Relaxed structures: amorphous Si oxynitride with 42% N

A learned potential made each cell by melting and quenching, and DFT then relaxed it at 0 K.

A cell of the glass, with its volume free (N26O35Si37), relaxed in r2SCAN+rVV10:
98
Lattice="10.7259 0 0 0 10.7259 0 0 0 10.7259" pbc="T T T"
N 5.903 4.291 0.094
Si 9.648 4.11 0.306
O 2.33 1.753 0.443
Si 9.21 6.895 0.478
O 4.932 8.011 0.491
N 7.184 1.877 0.613
N 2.992 4.578 0.648
O 0.438 4.398 0.81
Si 7.719 0.273 1.007
Si 4.625 4.398 1.216
N 7.858 7.692 1.228
Si 6.274 8.435 1.243
O 6.42 10.031 1.269
Si 1.712 4.549 1.793
O 9.995 6.31 1.807
N 8.879 3.83 1.881
Si 2.851 2.1 1.96
Si 7.874 2.462 2.128
N 4.403 2.929 2.104
O 5.013 5.61 2.235
O 3.004 0.6 2.471
N 8.484 0.831 2.458
N 1.742 3.139 2.819
Si 9.443 5.18 2.893
O 1.866 5.781 2.869
O 6.167 7.833 2.871
Si 7.934 7.679 2.991
O 6.834 2.852 3.306
O 0.029 9.98 3.311
Si 5.156 6.585 3.481
Si 5.229 2.755 3.593
O 8.42 6.264 3.622
Si 9.216 10.548 3.619
O 8.374 9.082 3.656
Si 3.486 0.156 3.945
O 10.502 4.572 3.956
N 4.172 9.438 3.995
N 4.653 1.384 4.394
Si 1.126 3.648 4.379
Si 2.291 6.098 4.439
N 3.775 6.896 4.363
O 5.02 3.962 4.693
O 6.193 6.204 4.652
O 2.059 0.342 4.812
Si 0.582 10.438 4.802
N 9.777 0.608 5.074
O 1.185 6.99 5.235
Si 4.076 8.4 5.214
N 2.276 4.592 5.312
O 0.625 2.587 5.448
Si 5.697 5.072 5.682
O 0.452 9.33 5.961
Si 4.866 1.474 6.058
Si 10.122 1.857 6.194
O 5.469 8.335 6.166
O 7.061 4.563 6.333
Si 1.367 8.105 6.411
O 2.923 8.501 6.369
N 3.752 2.548 6.734
N 6.437 1.885 6.754
Si 3.229 4.18 6.762
N 4.524 5.447 6.906
N 9.055 2.957 6.987
N 4.701 0.086 7.084
Si 7.397 3.238 7.181
Si 5.324 9.271 7.496
O 10.682 1.367 7.707
O 0.99 7.697 7.926
Si 5.943 0.85 8.059
Si 4.876 6.473 8.308
Si 3.52 2.26 8.414
N 6.674 10.016 8.376
Si 9.512 2.223 8.492
N 2.769 3.821 8.486
O 9.599 9.575 8.472
N 4.557 8.182 8.564
O 2.482 1.07 8.749
O 8.26 1.185 8.769
O 6.436 6.264 8.844
N 7.228 3.576 8.875
Si 8.224 10.292 8.949
N 5.099 1.835 9.252
O 1.234 5.695 9.519
O 3.906 5.952 9.475
Si 1.055 7.29 9.493
Si 2.666 4.944 9.729
Si 7.099 5.058 9.722
O 9.854 2.946 9.904
Si 10.187 9.527 10.048
Si 6.285 2.743 10.119
Si 3.83 8.545 10.087
Si 2.267 0.426 10.208
O 2.349 7.905 10.249
O 0.816 10.386 10.285
N 8.69 5.453 10.368
N 10.382 7.847 10.358
O 3.517 10.112 10.4
N 8.698 10.162 10.634

A cell of the glass, with its volume free (N26O37Si38), relaxed in r2SCAN+rVV10:
101
Lattice="10.9296 0 0 0 10.9296 0 0 0 10.9296" pbc="T T T"
O 5.336 0.557 0.253
N 10.552 8.851 0.253
Si 1.271 9.309 0.35
Si 7.449 3.117 0.498
Si 8.889 5.581 0.507
Si 9.518 10.201 0.5
Si 1.124 4.897 0.603
N 8.518 7.168 0.942
N 7.893 9.726 0.859
N 10.667 5.873 1.078
O 7.894 4.487 1.271
Si 10.176 7.502 1.307
Si 5.154 7.639 1.274
N 1.754 1.508 1.364
O 4.54 6.149 1.453
O 10.286 0.25 1.559
O 3.989 8.724 1.551
O 6.972 2.086 1.668
Si 5.621 1.181 1.755
N 2.314 4.272 1.81
N 1.589 9.693 1.983
O 4.364 2.169 2.055
Si 0.876 0.309 2.277
Si 2.753 2.607 2.304
Si 3.235 5.64 2.337
O 6.277 8.149 2.329
Si 7.057 9.583 2.379
O 2.306 6.974 2.534
Si 2.733 8.59 2.6
O 6.011 10.816 2.68
O 10.354 8.143 2.788
O 8.113 9.428 3.574
O 3.922 5.198 3.731
O 0.901 0.665 3.829
O 2.616 2.339 3.888
Si 9.332 8.437 3.985
N 3.158 8.873 4.204
O 8.883 6.951 4.467
O 6.162 4.066 4.745
Si 2.178 0.983 4.947
O 3.817 0.373 5.002
Si 4.735 4.863 5.026
O 10.015 9.315 5.118
Si 4.303 9.774 5.194
N 5.84 9.004 5.53
O 7.645 1.907 5.689
Si 2.17 8.886 5.677
Si 7.286 3.546 5.843
N 8.704 4.54 5.911
N 1.44 10.4 5.895
O 0.852 4.256 6.042
Si 8.777 6.31 5.955
O 1.19 7.662 6.037
N 5.194 6.175 6.122
O 2.02 1.963 6.253
N 3.826 4.172 6.342
Si 10.758 10.168 6.28
Si 4.857 7.792 6.448
O 9.902 0.634 6.536
Si 2.254 3.523 6.573
N 3.586 8.87 6.614
O 7.821 7.438 6.659
Si 7.022 8.832 6.735
Si 8.302 0.857 6.773
Si 10.313 4.503 6.77
N 10.146 6.218 6.955
N 6.391 3.773 7.328
N 7.9 10.139 7.305
Si 5.092 4.908 7.37
Si 0.244 7.484 7.368
N 10.468 9.056 7.663
O 5.804 8.089 7.899
N 7.979 1.725 8.216
N 10.353 3.479 8.164
O 2.2 3.693 8.211
O 5.291 1.461 8.5
Si 6.52 2.594 8.517
Si 9.087 9.537 8.545
O 1.16 6.977 8.596
O 5.27 5.615 8.821
Si 0.92 3.151 8.997
Si 5.256 7.198 9.237
O 3.679 7.465 9.154
O 0.989 1.588 9.41
O 8.242 8.42 9.367
Si 8.894 1.397 9.545
Si 9.729 3.983 9.725
Si 2.269 6.954 9.741
N 8.781 5.291 9.81
N 9.403 10.786 9.755
Si 4.956 1.699 10.089
O 3.375 1.948 10.236
N 6.208 2.95 10.194
N 0.395 3.867 10.435
O 1.882 10.492 10.379
Si 2.003 1.162 10.621
N 8.923 2.61 10.63
O 2.291 5.583 10.558
N 5.987 7.719 10.672
O 2.008 7.97 10.926
Si 7.643 8.221 10.886

A cell of the glass, with its volume free (N26O35Si37), relaxed in r2SCAN+rVV10:
98
Lattice="11.4085 0 0 0 11.4085 0 0 0 11.4085" pbc="T T T"
O 11.35 9.759 0.043
O 9.602 0.059 0.136
O 3.65 7.822 0.22
O 2.547 10.106 0.224
N 1.135 3.399 0.34
Si 1.121 10.827 0.399
Si 9.802 9.907 0.512
Si 8.908 1.345 0.749
Si 1.188 5.074 0.765
Si 9.673 5.738 1.16
O 2.836 1.615 1.261
O 9.988 2.402 1.256
Si 2.929 8.898 1.279
O 5.72 4.45 1.398
O 9.791 7.339 1.35
Si 11.338 3.187 1.587
N 11.032 4.864 1.572
O 8.067 0.793 1.996
O 0.991 11.349 1.972
O 8.373 5.317 2.058
O 1.93 5.644 2.078
N 1.681 8.32 2.142
O 9.648 9.623 2.134
O 5.506 0.807 2.47
Si 1.84 1.224 2.504
N 3.959 9.712 2.499
O 0.751 2.412 2.807
Si 9.802 8.111 2.764
Si 1.289 6.96 2.923
Si 6.96 1.319 3
Si 5.852 4.077 2.957
O 6.985 2.912 3.098
Si 4.361 11.283 3.124
O 4.462 3.417 3.489
N 11.085 7.333 3.636
N 3.058 0.974 3.72
Si 8.161 5.67 3.659
N 8.468 7.576 3.831
N 6.447 5.369 3.937
Si 4.207 9.07 4.108
O 1.971 6.449 4.314
O 7.289 0.657 4.453
Si 3.622 2.427 4.481
N 5.126 10.471 4.498
N 4.541 7.46 4.619
N 9.369 5.142 4.668
Si 10.117 6.594 4.862
Si 5.649 6.238 5.208
N 2.786 9.062 5.211
Si 6.58 10.859 5.223
Si 2.908 7.279 5.254
O 2.693 3.485 5.368
Si 8.146 8.016 5.489
N 4.592 2.144 5.932
N 7.562 9.613 5.864
N 6.91 6.977 6.158
N 9.679 7.612 6.213
N 4.612 5.333 6.26
Si 3.947 3.746 6.453
O 2.419 6.793 6.679
Si 2.656 9.811 6.661
O 3.243 11.269 6.895
N 6.053 11.316 6.866
Si 4.554 0.849 7.013
Si 6.993 9.874 7.474
Si 7.066 6.917 7.886
Si 10.056 7.47 7.941
O 2.08 9.05 7.907
Si 4.312 5.655 8.042
Si 1.771 7.334 8.084
N 3.942 3.931 8.158
N 0.189 7.033 8.294
Si 6.654 0.734 8.373
O 7.518 2.065 8.415
O 5.838 6.04 8.491
N 8.612 6.508 8.542
N 6.95 8.531 8.487
N 5.008 1.299 8.603
O 9.629 8.97 8.564
N 7.641 10.84 8.781
N 3.202 6.723 8.943
Si 4.497 2.798 9.341
Si 8.298 9.349 9.406
O 8.508 4.021 9.493
Si 7.461 2.885 9.816
Si 8.445 5.562 9.936
O 3.212 2.446 10.228
N 5.864 3.4 10.2
Si 3.22 6.584 10.669
O 7.061 5.72 10.847
O 1.154 0.789 10.886
O 4.33 5.418 10.895
O 9.647 5.711 10.961
O 1.713 6.01 10.967
O 8.633 9.194 10.984
O 7.925 1.979 11.062
Si 5.771 4.792 11.232
Si 2.091 2.083 11.289

A cell of the glass, with its volume free (N26O37Si38), relaxed in r2SCAN+rVV10:
101
Lattice="10.8475 0 0 0 10.8475 0 0 0 10.8475" pbc="T T T"
Si 10.464 7.169 0.022
O 9.225 8.186 0.007
O 3.418 6.328 0.069
N 1.122 7.935 0.165
Si 1.945 9.493 0.151
N 10.002 5.58 0.547
Si 6.618 3.775 0.654
N 5.754 5.271 0.816
O 1.046 10.555 0.924
Si 4.994 1.074 1.024
Si 2.413 2.654 1.004
Si 2.501 7.278 0.991
N 3.246 8.85 1.046
O 6.024 2.328 1.125
O 8.054 3.949 1.425
O 3.574 1.655 1.51
O 0.94 2.163 1.556
O 2.704 4.144 1.565
O 5.634 7.947 1.696
Si 8.951 5.245 1.902
O 5.302 10.601 1.93
Si 6.245 6.48 1.988
Si 4.588 9.135 2.043
Si 0.802 0.67 2.19
N 7.906 6.594 2.187
N 1.988 6.63 2.5
Si 2.325 4.946 2.932
O 10.31 0.066 2.973
O 1.991 0.663 3.302
N 10.067 7.979 3.32
O 5.653 6.01 3.418
O 0.967 4.231 3.48
O 4.048 8.89 3.535
N 9.479 5.374 3.609
Si 8.695 6.966 3.699
Si 0.946 7.523 3.662
Si 10.396 9.547 3.903
N 1.224 9.182 4.135
N 3.524 4.659 4.165
Si 5.154 4.992 4.523
O 6.012 3.583 4.619
Si 10.829 4.929 4.596
Si 1.819 10.709 4.691
N 0.99 6.37 4.932
N 7.63 7.458 5.011
Si 3.983 9.065 5.123
O 7.951 1.919 5.222
O 2.061 2.77 5.257
O 9.854 9.66 5.419
O 3.202 10.468 5.491
O 0.749 0.755 5.599
Si 2.936 4.054 5.639
O 5.483 9.246 5.593
Si 7.113 3.25 5.781
O 3.208 7.818 5.776
N 10.55 3.738 5.949
Si 6.951 8.766 6.012
N 5.381 5.695 6.114
Si 0.767 2.327 6.165
N 7.835 4.739 6.196
Si 2.007 6.819 6.244
Si 7.044 6.29 6.255
N 7.667 10.237 6.52
Si 7.908 1.102 6.672
N 9.782 6.29 6.72
N 4.137 3.354 6.783
N 2.711 5.358 6.762
Si 9.398 4.714 6.95
Si 9.351 10.011 6.903
Si 4.324 5.037 7.329
N 7.055 2.449 7.385
O 1.2 7.642 7.404
N 6.806 7.647 7.353
N 9.462 0.806 7.499
Si 3.297 2.113 7.487
N 1.641 2.232 7.688
Si 10.478 7.342 7.739
O 4.038 0.832 8.001
N 9.686 8.833 8.097
N 9.042 4.236 8.616
O 4.872 9.296 8.578
Si 7.718 3.128 8.836
Si 6.167 8.316 8.784
O 4.601 5.16 8.904
Si 9.587 1.057 9.223
Si 4.083 10.56 9.196
Si 1.214 2.806 9.276
O 10.391 6.604 9.263
N 0.887 4.38 9.429
O 7.296 9.265 9.465
Si 8.891 9.171 9.626
O 2.56 10.145 9.626
O 0.067 1.759 9.719
O 8.278 1.869 9.687
Si 10.244 4.907 9.723
O 6.658 3.753 9.871
O 5.752 7.204 9.857
O 9.515 10.561 10.092
O 2.528 2.481 10.225
Si 4.871 5.94 10.324
O 4.896 0.471 10.363

A cell of the glass, with its volume free (N26O35Si37), relaxed in r2SCAN+rVV10:
98
Lattice="10.7756 0 0 0 10.7756 0 0 0 10.7756" pbc="T T T"
O 9.495 2.59 0
N 2.527 6.807 0.049
N 8.027 6.428 0.213
O 3.705 1.062 0.411
N 9.172 0.039 0.491
Si 6.492 6.847 0.551
Si 0.132 10.415 0.579
Si 8.755 1.629 1.079
O 7.394 2.61 1.304
Si 9.415 6.315 1.347
Si 2.455 6.514 1.776
Si 3.603 1.755 1.859
O 2.847 3.187 1.859
O 8.939 4.893 2.115
O 6.179 7.134 2.104
N 9.652 7.642 2.224
N 0.563 10.04 2.177
O 1.561 5.277 2.314
O 3.934 6.14 2.424
O 1.707 7.765 2.436
O 5.077 1.949 2.481
Si 8.192 3.483 2.481
N 9.317 2.132 2.622
Si 0.212 8.412 2.747
O 2.709 0.882 2.861
Si 2.015 3.922 3.047
Si 5.069 6.878 3.33
Si 1.465 0.019 3.411
O 0.67 3.325 3.634
Si 6.007 2.186 3.752
N 7.072 3.552 3.834
Si 10.297 2.236 3.966
O 4.312 8.097 4.012
O 6.992 0.973 4.147
O 7.779 9.378 4.31
O 2.984 3.948 4.402
N 10.628 8.6 4.435
N 0.386 0.857 4.495
N 2.253 9.738 4.506
O 5.822 6.179 4.636
O 5.156 10.249 4.835
O 8.307 6.97 4.872
Si 9.003 8.45 4.865
O 4.917 2.248 5.038
Si 3.839 9.322 4.985
Si 6.768 10.415 5.044
O 9.336 2.947 5.092
Si 7.809 3.342 5.424
Si 1.111 8.909 5.534
Si 3.452 2.92 5.551
Si 7.018 6.484 5.705
O 2.581 1.586 5.861
O 1.796 7.438 5.931
Si 1.079 0.88 6.08
O 7.782 5.007 6.233
O 9.152 8.796 6.455
N 7.073 2.566 6.64
O 7.114 10.399 6.625
N 3.595 9.079 6.677
Si 5.496 2.273 6.832
O 0.382 2.103 6.863
O 10.256 4.561 6.88
N 0.904 10.083 6.87
N 4.254 3.457 6.994
N 6.77 7.42 7.17
Si 2.716 7.67 7.274
Si 0.535 3.543 7.539
O 1.97 4.29 7.496
Si 8.916 5.16 7.499
N 4.99 0.843 7.571
Si 8.387 8.158 7.698
Si 4.061 10.212 7.915
N 9.159 6.726 8.124
N 3.973 6.88 8.101
Si 6.418 10.772 8.12
Si 3.258 3.702 8.354
Si 5.49 7.71 8.358
N 1.495 7.852 8.457
N 5.43 9.378 8.6
Si 1.22 9.571 8.584
O 9.95 0.711 8.856
N 2.686 10.474 8.928
O 8.6 4.569 8.99
O 8.492 9.127 8.987
O 2.842 2.341 9.092
O 0.318 3.257 9.09
N 7.242 0.725 9.313
O 3.76 4.675 9.553
Si 8.633 10.71 9.574
Si 9.084 6.022 9.688
Si 3.805 6.294 9.738
Si 10.576 1.92 9.81
Si 2.579 1.031 10.007
N 5.429 6.914 10.059
Si 0.997 7.463 10.095
N 0.514 9.177 10.203
N 10.494 6.317 10.611
N 1.005 1.058 10.704

A cell of the glass, with its volume free (N26O37Si38), relaxed in r2SCAN+rVV10:
101
Lattice="10.9284 0 0 0 10.9284 0 0 0 10.9284" pbc="T T T"
Si 5.048 0.874 0.105
Si 4.098 3.757 0.1
N 5.289 5.045 0.153
N 1.436 6.774 0.562
Si 9.052 2.733 0.708
O 2.677 4.283 0.679
O 6.281 0.253 0.929
N 4.326 2.192 0.93
Si 8.572 9.293 1.179
O 4.038 8.55 1.316
N 9.44 6.055 1.44
Si 2.176 5.631 1.461
O 7.724 7.985 1.646
O 10.151 9.181 1.61
N 10.345 3.272 1.718
O 7.822 2.394 1.783
Si 5.419 5.416 1.981
N 7.126 5.039 2.116
O 3.607 6.156 2.111
Si 7.116 0.853 2.194
Si 10.383 4.955 2.298
Si 7.954 6.49 2.27
N 8.32 10.608 2.318
Si 4.552 2.348 2.694
N 1.093 5.274 2.707
Si 4.113 7.675 2.703
N 0.127 0.632 2.758
N 5.048 3.967 2.823
Si 10.011 10.317 2.821
Si 0.135 2.204 2.852
Si 6.753 3.467 2.935
N 5.661 6.933 2.94
N 6.079 1.728 3.2
O 3.339 1.866 3.655
N 9.993 4.847 4.006
N 0.954 2.942 4.125
N 8.091 6.719 4.128
N 3.443 8.27 4.069
O 7.594 3.73 4.299
Si 0.752 4.661 4.26
N 9.995 9.401 4.263
Si 6.233 6.992 4.581
Si 9.27 7.921 4.725
Si 8.507 4.968 4.777
Si 2.282 2.157 4.858
N 6.038 8.598 5.259
Si 4.332 8.828 5.305
O 10.519 7.141 5.381
O 1.408 5.313 5.568
O 1.918 0.803 5.669
N 5.728 5.944 5.739
Si 9.85 10.066 5.878
O 4.035 10.259 5.926
O 2.78 3.251 5.953
O 8.487 8.736 5.977
N 9.415 0.663 6.13
O 8.324 4.994 6.37
Si 6.989 9.196 6.55
O 6.854 10.795 6.599
Si 2.971 0.204 6.781
Si 2.24 4.54 6.751
Si 0.147 7.494 6.877
O 4.117 7.93 6.939
Si 8.048 0.942 7.014
O 7.501 2.481 6.971
Si 4.829 6.251 7.06
N 10.688 9.16 7.093
O 3.499 5.36 7.272
O 1.701 7.392 7.382
N 3.756 1.39 7.562
Si 8.005 3.896 7.555
O 10.323 6.355 7.724
N 2.208 10.001 7.847
Si 2.863 8.41 7.946
O 1.169 4.365 7.981
O 7.107 8.58 8.067
O 9.514 3.797 8.179
Si 10.643 4.937 8.44
Si 0.578 9.833 8.43
O 8.175 0.622 8.616
O 5.412 6.351 8.581
Si 4.502 2.122 8.694
O 6.881 4.312 8.67
O 10.664 0.04 9.194
O 3.952 3.44 9.417
O 5.644 1.496 9.633
N 3.229 8.152 9.626
O 0.611 8.631 9.578
Si 6.287 5.506 9.672
Si 7.344 8.291 9.667
Si 9.124 0.109 9.774
O 10.458 5.393 9.989
N 7.707 6.543 10.049
O 5.876 8.519 10.338
Si 1.73 7.795 10.355
N 8.43 9.506 10.393
O 4.121 10.536 10.604
Si 4.369 8.924 10.709
O 8.527 3.997 10.789
Si 9.025 5.586 10.752
O 9.234 1.318 10.885
